Relaxed structures from a DFT study of interstitial Ni at the As core of the 90° Shockley partial in GaAs (F-43m)

They can include metastable forms and reference structures, such as a clean host or a free molecule. Learned potentials proposed many of the starting structures, and made any amorphous part.

The defect in the dipole's cell (As288Ga288Ni, charge -2), relaxed in r2SCAN:
577
Lattice="19.6274 -19.6999 0.0151 21.968 19.6999 -0.0305 0 0 16.0337" pbc="T T T"
As 20.451 -16.826 0.039
Ga 22.736 -15.998 0.03
As 15.703 -13.512 0.022
As 22.631 -13.541 0.017
Ga 18.019 -12.698 0.023
As 10.982 -10.25 0.031
As 17.975 -10.239 0.015
Ga 13.315 -9.414 0.006
Ga 20.293 -9.429 0.008
As 20.318 -6.972 0.004
Ga 8.592 -6.118 0.028
Ga 15.697 -6.136 0.004
As 8.501 -3.662 0.029
As 36.185 -3.723 0.028
Ga 3.813 -2.874 0.038
Ga 18.18 -2.863 -0.003
As 18.525 -0.419 -0.004
As 38.203 -0.421 0.013
As 21.148 2.876 -0.01
Ga 16.648 3.76 -0.007
As 30.633 6.044 0.035
As 16.714 6.196 -0.005
As 23.59 6.16 -0.006
Ga 19.006 7.007 -0.007
Ga 25.926 6.963 0.001
Ga 32.942 6.96 -0.007
As 25.952 9.427 0.002
As 19.019 9.455 0.001
Ga 14.431 10.221 0.006
Ga 28.279 10.247 0.012
Ga 21.32 10.27 -0.001
As 14.395 12.656 0.034
As 21.277 12.722 0.006
As 28.247 12.715 0.003
Ga 16.664 13.525 0.005
Ga 23.582 13.539 0.004
As 23.477 15.992 0.008
Ga 18.829 16.816 0.007
Ga 31.808 -3.074 0.092
As 3.487 -0.42 0.116
Ga 1.161 0.417 0.08
Ga 7.914 0.396 0.069
Ga 30.704 3.524 0.089
Ga 13.888 0.623 0.269
As 32.269 -0.698 0.443
Ga 11.647 0.611 1.306
As 34.42 -0.489 1.686
As 12.237 -3.568 1.858
As 28.679 -0.519 1.889
Ga 24.319 0.419 1.921
As 10.978 2.933 1.897
Ga 8.71 7.009 1.943
As 16.997 -16.813 2.024
Ga 19.3 -15.986 2.042
As 19.176 -13.531 2.029
As 26.052 -13.509 1.992
Ga 14.508 -12.727 2.034
Ga 21.481 -12.717 2.019
As 21.437 -10.263 2.011
As 28.306 -10.262 1.98
As 14.475 -10.249 2.021
Ga 30.616 -9.507 1.987
Ga 9.816 -9.392 2.038
Ga 16.808 -9.424 2.022
Ga 23.737 -9.439 2.004
As 30.596 -7.085 1.985
As 16.836 -6.958 2.023
As 23.753 -6.99 1.997
As 9.826 -6.899 2.026
Ga 26.058 -6.189 1.985
Ga 19.172 -6.148 2.01
Ga 12.174 -6.05 1.951
As 5.028 -3.678 2.047
As 19.294 -3.688 2.011
As 26.131 -3.739 1.974
Ga 28.435 -2.965 1.97
Ga 21.631 -2.856 1.989
Ga 35.017 -2.909 2.031
Ga 14.678 -2.806 1.981
As 21.959 -0.408 1.978
Ga 17.496 0.418 2.027
Ga 39.275 0.431 2.015
As 4.251 2.868 2.019
As 17.722 2.876 1.998
As 24.653 2.865 1.976
Ga 27.043 3.639 1.982
Ga 20.026 3.708 1.998
Ga 34.373 3.698 1.96
Ga 6.502 3.751 1.97
Ga 13.22 3.824 1.965
As 27.105 6.118 1.994
As 34.123 6.131 2.011
As 13.277 6.242 1.993
As 20.13 6.165 1.999
Ga 29.458 6.919 2.028
Ga 15.58 6.996 1.999
Ga 22.443 6.987 2
As 15.58 9.43 2.008
As 22.473 9.446 2.005
As 29.469 9.413 2.013
Ga 17.864 10.268 2.005
Ga 24.791 10.265 2.006
As 17.815 12.718 2.011
As 24.761 12.726 2.01
Ga 20.105 13.538 2.008
Ga 27.08 13.56 2.013
As 19.989 15.991 2.011
Ga 22.275 16.817 2.006
As 21.966 19.275 2.018
Ga 32.881 -6.288 2.075
As 32.808 -3.864 2.148
Ga 7.346 -2.796 2.079
As 15.209 -0.397 2.058
Ga 4.671 0.42 2.099
As 7.05 -0.341 2.221
As 31.83 2.582 2.155
Ga 30.96 0.264 2.261
Ni 34.088 1.51 2.747
As 11.758 -0.361 3.636
Ga 11.189 -2.749 3.92
Ga 27.645 0.363 3.903
Ga 9.868 3.8 3.928
As 9.854 6.23 3.939
As 20.447 -16.827 4.046
Ga 22.738 -16 4.038
As 15.689 -13.543 4.042
As 22.622 -13.549 4.024
Ga 18.007 -12.715 4.033
Ga 24.913 -12.727 4.011
As 10.982 -10.263 4.036
As 17.971 -10.256 4.023
As 24.862 -10.282 4.006
Ga 27.157 -9.484 3.99
Ga 13.304 -9.388 4.019
Ga 20.289 -9.441 4.015
As 27.145 -7.055 3.99
As 20.317 -6.984 4.009
As 13.319 -6.898 3.991
Ga 29.455 -6.339 3.989
Ga 22.629 -6.157 4
Ga 15.675 -6.106 4.025
Ga 8.672 -6.006 4.038
As 29.433 -3.932 3.964
As 22.738 -3.702 3.99
As 36.177 -3.699 4.039
As 15.77 -3.64 4.031
As 8.7 -3.498 4.043
Ga 3.78 -2.882 4.037
Ga 25.053 -2.883 3.977
Ga 18.152 -2.845 4.014
As 3.444 -0.426 4.04
As 25.329 -0.432 3.963
As 38.108 -0.407 3.983
Ga 1.119 0.414 4.035
Ga 14.056 0.4 4.046
Ga 20.862 0.424 4.014
As 28.178 2.793 4.005
As 14.292 2.874 3.953
As 21.162 2.875 3.995
As 7.585 2.995 3.998
Ga 16.587 3.692 3.996
Ga 23.502 3.697 3.986
Ga 37.812 3.693 4.008
As 16.685 6.148 4.003
As 30.611 6.051 4.046
As 23.605 6.16 3.995
Ga 32.935 6.94 4.042
Ga 12.144 7.02 3.995
Ga 18.983 6.98 4.002
Ga 25.942 6.973 3.994
As 12.131 9.443 3.995
As 19.004 9.435 4.007
As 25.976 9.446 4.003
Ga 14.439 10.21 4.018
Ga 21.306 10.259 4.007
Ga 28.308 10.285 4.011
As 14.409 12.635 4.045
As 21.262 12.715 4.012
As 28.309 12.773 4.008
Ga 16.66 13.54 4.011
Ga 23.566 13.532 4.009
As 23.449 15.986 4.01
Ga 18.818 16.83 4.009
As 18.514 -0.402 4.071
Ga 35.783 0.481 4.103
As 35.441 2.954 4.124
Ga 30.629 3.543 4.081
Ga 31.652 -3.055 4.16
Ga 8.084 0.607 4.303
As 31.143 -0.656 4.559
Ga 10.319 0.601 5.336
As 28.876 -0.651 5.743
As 10.953 2.924 5.909
As 19.167 -13.542 6.04
As 26.049 -13.51 6.028
Ga 14.511 -12.702 6.045
Ga 21.472 -12.727 6.031
As 21.428 -10.27 6.022
As 28.307 -10.269 5.993
As 14.485 -10.232 6.02
Ga 30.609 -9.485 6.014
Ga 9.817 -9.398 6.042
Ga 16.814 -9.422 6.025
Ga 23.728 -9.449 6.008
As 30.591 -7.065 6.015
As 16.848 -6.962 6.015
As 23.741 -7 6.005
As 9.826 -6.905 6.039
Ga 19.18 -6.151 6.013
Ga 26.046 -6.21 5.996
Ga 12.171 -6.052 6.016
As 26.099 -3.765 5.986
As 5 -3.707 6.029
As 19.304 -3.696 6.005
As 12.225 -3.564 6.012
Ga 28.4 -3.043 5.953
Ga 21.639 -2.864 6
Ga 7.304 -2.815 6.025
As 21.969 -0.417 6.009
Ga 24.29 0.427 5.986
Ga 39.239 0.416 6.025
As 4.243 2.871 6.029
As 17.701 2.87 6.005
As 24.633 2.873 5.996
Ga 13.242 3.72 5.968
Ga 20.021 3.694 5.997
Ga 27.004 3.675 5.983
Ga 6.506 3.75 6.026
As 27.09 6.141 6.005
As 13.265 6.168 5.984
As 20.127 6.156 6.003
Ga 29.441 6.939 6.033
Ga 8.713 6.997 5.959
Ga 15.56 6.974 6.007
Ga 22.443 6.976 5.999
As 15.572 9.415 6.022
As 22.47 9.435 6.006
As 29.464 9.427 6.02
Ga 24.788 10.25 6.006
Ga 17.857 10.263 6.008
As 17.81 12.715 6.014
As 24.75 12.71 6.008
Ga 20.099 13.545 6.013
Ga 27.066 13.538 6.005
As 19.983 16.001 6.016
Ga 22.271 16.826 6.014
As 21.974 19.286 6.014
As 16.98 -16.823 6.065
Ga 19.285 -16 6.053
Ga 32.886 -6.278 6.058
As 32.832 -3.862 6.104
Ga 35.033 -2.891 6.057
Ga 14.634 -2.777 6.058
As 6.758 -0.405 6.103
As 34.74 -0.44 6.059
Ga 4.479 0.408 6.072
Ga 17.321 0.425 6.068
As 31.897 2.831 6.119
Ga 34.202 3.73 6.121
As 34.148 6.184 6.054
As 14.928 -0.327 6.197
Ga 32.408 0.421 6.312
As 10.204 -0.389 7.643
Ga 10.811 -2.776 7.92
As 25.482 -0.429 7.925
Ga 27.886 0.386 7.857
Ga 9.882 3.771 7.927
Ga 22.732 -16.003 8.044
As 22.626 -13.548 8.033
Ga 18 -12.714 8.045
Ga 24.905 -12.692 8.02
As 17.967 -10.251 8.034
As 24.865 -10.254 8.014
Ga 27.167 -9.462 7.997
Ga 13.312 -9.414 8.029
Ga 20.285 -9.436 8.027
As 20.315 -6.977 8.022
As 27.164 -7.028 8.002
As 13.35 -6.94 7.999
Ga 29.462 -6.253 8.014
Ga 22.632 -6.154 8.013
Ga 8.592 -6.118 8.043
Ga 15.697 -6.136 8.022
As 29.474 -3.831 7.987
As 8.501 -3.661 8.044
As 15.824 -3.68 8.013
As 22.747 -3.695 8.008
Ga 3.808 -2.874 8.046
Ga 18.182 -2.864 8.014
Ga 25.069 -2.869 7.993
As 18.528 -0.42 8.013
As 38.16 -0.422 8.042
Ga 20.849 0.426 7.996
As 28.191 2.834 7.971
As 7.64 2.876 8.005
As 21.148 2.876 8.006
As 14.368 3.004 8.005
Ga 23.487 3.702 8
Ga 37.738 3.699 8.039
Ga 16.65 3.76 8.011
As 30.607 6.093 8.045
As 9.848 6.204 7.959
As 16.716 6.195 8.012
As 23.59 6.159 8.009
Ga 12.145 6.986 7.985
Ga 19.007 7.009 8.007
Ga 25.926 6.963 8.014
As 12.135 9.413 7.99
As 25.951 9.427 8.017
As 19.018 9.457 8.011
Ga 14.428 10.225 8.026
Ga 28.279 10.246 8.027
Ga 21.32 10.272 8.011
As 21.274 12.725 8.013
As 28.247 12.714 8.018
Ga 16.659 13.528 8.022
Ga 23.579 13.54 8.014
As 23.47 15.994 8.012
Ga 18.815 16.823 8.025
As 20.447 -16.831 8.055
As 15.681 -13.536 8.051
As 10.977 -10.242 8.058
As 36.181 -3.731 8.053
Ga 31.736 -3.006 8.102
As 3.468 -0.421 8.114
Ga 35.792 0.33 8.138
Ga 1.131 0.41 8.068
Ga 7.914 0.394 8.083
As 35.436 2.816 8.061
Ga 30.598 3.599 8.087
Ga 32.937 6.969 8.056
As 14.391 12.658 8.057
Ga 13.887 0.624 8.285
As 32.199 -0.688 8.404
Ga 11.647 0.612 9.323
As 12.236 -3.566 9.875
As 28.73 -0.487 9.939
Ga 24.324 0.417 9.942
As 10.978 2.933 9.914
As 19.176 -13.537 10.044
As 26.054 -13.51 10.007
Ga 21.478 -12.72 10.035
As 14.466 -10.261 10.039
As 21.436 -10.264 10.028
As 28.309 -10.261 9.996
Ga 30.62 -9.5 10.006
Ga 16.798 -9.432 10.04
Ga 23.737 -9.438 10.022
As 30.606 -7.08 10.002
As 16.834 -6.963 10.04
As 23.755 -6.988 10.016
As 9.824 -6.891 10.045
Ga 19.17 -6.15 10.028
Ga 26.059 -6.182 10.004
Ga 12.173 -6.048 9.968
As 19.294 -3.69 10.029
As 26.142 -3.729 9.999
Ga 21.631 -2.856 10.009
Ga 28.448 -2.94 9.988
Ga 14.678 -2.805 9.997
As 21.961 -0.408 9.997
Ga 17.496 0.418 10.042
Ga 39.297 0.414 10.03
As 4.253 2.867 10.03
As 17.724 2.876 10.015
As 24.644 2.866 9.997
Ga 27.026 3.649 10.005
Ga 20.029 3.709 10.015
Ga 6.504 3.75 9.985
Ga 13.22 3.824 9.982
As 27.097 6.126 10.014
As 34.107 6.061 10.038
As 13.277 6.241 10.01
As 20.131 6.167 10.014
Ga 8.711 7.011 9.96
Ga 15.58 6.996 10.016
Ga 22.445 6.989 10.016
As 15.582 9.428 10.024
As 22.472 9.447 10.019
As 29.465 9.423 10.036
Ga 17.867 10.265 10.019
Ga 24.791 10.265 10.022
As 17.82 12.71 10.021
As 24.758 12.727 10.023
Ga 20.108 13.536 10.019
Ga 27.078 13.558 10.029
As 19.997 15.983 10.017
Ga 22.278 16.813 10.016
As 21.986 19.271 10.024
As 16.989 -16.825 10.054
Ga 19.286 -15.993 10.053
Ga 14.469 -12.748 10.055
Ga 9.814 -9.382 10.061
Ga 32.881 -6.237 10.087
As 32.849 -3.816 10.122
As 5.024 -3.679 10.059
Ga 7.342 -2.796 10.093
Ga 35.08 -2.829 10.064
As 15.208 -0.396 10.074
As 34.611 -0.446 10.104
Ga 4.66 0.418 10.102
As 31.73 2.726 10.109
Ga 34.181 3.541 10.064
Ga 29.446 6.931 10.055
As 7.042 -0.342 10.231
Ga 31.043 0.319 10.244
As 11.757 -0.36 11.652
Ga 11.188 -2.748 11.936
Ga 27.643 0.375 11.918
Ga 35.947 0.381 11.918
Ga 9.866 3.801 11.945
Ga 22.743 -16 12.049
As 15.697 -13.532 12.049
As 22.627 -13.548 12.039
Ga 18.011 -12.711 12.045
Ga 24.916 -12.725 12.026
As 17.975 -10.252 12.038
As 24.866 -10.279 12.021
Ga 27.161 -9.479 12.005
Ga 13.302 -9.385 12.031
Ga 20.291 -9.437 12.031
As 20.32 -6.981 12.026
As 27.153 -7.049 12.006
As 13.319 -6.895 12.007
Ga 29.461 -6.327 11.999
Ga 22.631 -6.154 12.018
Ga 15.674 -6.105 12.041
As 29.458 -3.919 11.974
As 22.742 -3.7 12.011
As 36.224 -3.734 12.038
As 15.769 -3.639 12.047
Ga 25.057 -2.881 11.998
Ga 18.15 -2.844 12.03
As 25.333 -0.43 11.987
Ga 1.135 0.413 12.046
Ga 20.857 0.426 12.029
As 28.164 2.805 12.028
As 35.472 2.836 12.045
As 14.292 2.874 11.97
As 21.162 2.878 12.015
As 7.584 2.995 12.015
Ga 16.587 3.692 12.013
Ga 23.503 3.7 12.009
Ga 37.768 3.709 12.019
As 16.686 6.147 12.019
As 9.854 6.231 11.956
As 23.603 6.163 12.015
Ga 32.946 6.945 12.032
Ga 12.144 7.021 12.012
Ga 18.983 6.98 12.019
Ga 25.94 6.976 12.018
As 12.134 9.444 12.011
As 19.005 9.435 12.024
As 25.973 9.449 12.023
Ga 14.439 10.218 12.029
Ga 21.307 10.259 12.024
Ga 28.307 10.285 12.036
As 14.417 12.643 12.045
As 21.264 12.713 12.027
As 28.306 12.774 12.028
Ga 16.68 13.526 12.031
Ga 23.567 13.531 12.026
As 23.451 15.984 12.026
Ga 18.859 16.819 12.032
As 20.457 -16.828 12.051
As 10.98 -10.258 12.054
Ga 8.668 -6.001 12.056
As 8.697 -3.494 12.06
Ga 31.69 -3.054 12.135
Ga 3.781 -2.884 12.053
As 3.455 -0.427 12.055
As 18.511 -0.401 12.087
As 38.272 -0.425 12.065
Ga 14.055 0.4 12.062
Ga 30.6 3.571 12.104
As 30.61 6.071 12.076
Ga 8.078 0.605 12.317
As 31.217 -0.65 12.57
Ga 10.315 0.6 13.351
As 28.914 -0.621 13.743
As 34.868 -0.441 13.93
As 10.951 2.923 13.926
As 17.014 -16.819 14.046
As 26.05 -13.508 14.044
Ga 14.519 -12.694 14.046
Ga 21.481 -12.719 14.045
As 21.436 -10.263 14.037
As 28.311 -10.263 14.009
As 14.487 -10.227 14.032
Ga 30.613 -9.479 14.029
Ga 16.817 -9.418 14.039
Ga 23.736 -9.441 14.023
As 30.602 -7.055 14.025
As 16.848 -6.959 14.03
As 23.751 -6.992 14.021
Ga 26.057 -6.199 14.01
Ga 12.17 -6.051 14.032
Ga 19.18 -6.149 14.029
As 26.124 -3.754 14.002
As 4.999 -3.706 14.049
As 19.302 -3.694 14.021
As 12.223 -3.563 14.028
Ga 28.427 -3.01 13.951
Ga 21.636 -2.863 14.016
Ga 35.081 -2.901 14.03
Ga 7.303 -2.814 14.044
As 21.961 -0.415 14.023
Ga 24.277 0.434 13.997
As 4.242 2.873 14.046
As 17.701 2.871 14.023
As 24.641 2.876 14.02
Ga 13.24 3.719 13.985
Ga 20.02 3.695 14.016
Ga 27.019 3.678 14.017
Ga 34.278 3.702 14.026
Ga 6.505 3.752 14.043
As 27.092 6.144 14.03
As 13.264 6.167 14
As 20.126 6.157 14.022
As 34.166 6.164 14.035
Ga 8.715 7.001 13.976
Ga 15.559 6.975 14.022
Ga 22.441 6.978 14.019
As 15.573 9.416 14.034
As 22.469 9.437 14.026
As 29.466 9.422 14.047
Ga 17.861 10.256 14.03
Ga 24.787 10.251 14.027
As 17.82 12.706 14.038
As 24.749 12.711 14.028
Ga 20.11 13.536 14.037
Ga 27.065 13.54 14.025
As 20.005 15.987 14.043
Ga 22.29 16.821 14.041
Ga 19.307 -15.991 14.055
As 19.179 -13.534 14.052
Ga 9.817 -9.395 14.056
As 9.824 -6.903 14.056
Ga 32.901 -6.28 14.06
As 32.869 -3.859 14.093
Ga 14.633 -2.777 14.074
As 6.758 -0.404 14.123
Ga 4.479 0.409 14.093
Ga 17.32 0.426 14.085
Ga 39.348 0.426 14.059
As 31.958 2.798 14.108
Ga 29.447 6.93 14.067
As 22.05 19.285 14.06
As 14.927 -0.327 14.214
Ga 32.59 0.4 14.264
As 10.203 -0.388 15.66
Ga 27.864 0.39 15.847
Ga 10.811 -2.775 15.938
As 25.465 -0.426 15.931
Ga 9.88 3.772 15.944
Ga 24.91 -12.684 16.037
As 24.874 -10.244 16.03
Ga 27.177 -9.45 16.012
As 27.181 -7.01 16.016
As 13.35 -6.941 16.015
Ga 22.635 -6.152 16.027
Ga 29.484 -6.23 16.023
As 29.507 -3.792 15.997
As 15.822 -3.68 16.03
As 22.749 -3.694 16.02
Ga 25.07 -2.867 15.999
Ga 20.845 0.427 16.012
Ga 35.877 0.386 15.955
As 28.241 2.825 15.995
As 7.638 2.877 16.024
As 35.533 2.863 15.987
As 14.367 3.003 16.021
Ga 23.488 3.702 16.019
Ga 37.822 3.733 16.007
As 9.848 6.205 15.975
Ga 12.145 6.986 16.001
As 12.135 9.415 16.006
